Relaxed structures from a DFT study of gaseous As(CF3); name: (trifluoromethyl)arsenic

They can include metastable forms and fragments. An ion may have rearranged or come apart. Learned potentials proposed many of the starting structures.

The neutral form of As(CF3) (1 As, 1 C and 3 F atoms, triplet), relaxed in ωB97X-D3(BJ):
5
pbc="F F F"
As 0.341 -0.328 1.842
F -0.332 -1.115 -0.757
C -0.019 0.017 -0.099
F -1.043 0.875 -0.271
F 1.053 0.552 -0.715

The cation of As(CF3) (1 As, 1 C and 3 F atoms, charge +1, doublet), relaxed in ωB97X-D3(BJ):
5
pbc="F F F"
As -0.041 0.627 1.338
F -0.376 -0.626 -1.217
C 0.45 -0.135 -0.403
F -1.685 0.302 1.078
F 1.652 -0.168 -0.796

The anion of As(CF3) (1 As, 1 C and 3 F atoms, charge -1, doublet), relaxed in ωB97X-D3(BJ):
5
pbc="F F F"
As 0.366 -0.33 1.874
F -0.335 -1.105 -0.799
C -0.019 0.006 -0.05
F -1.063 0.864 -0.319
F 1.051 0.565 -0.707
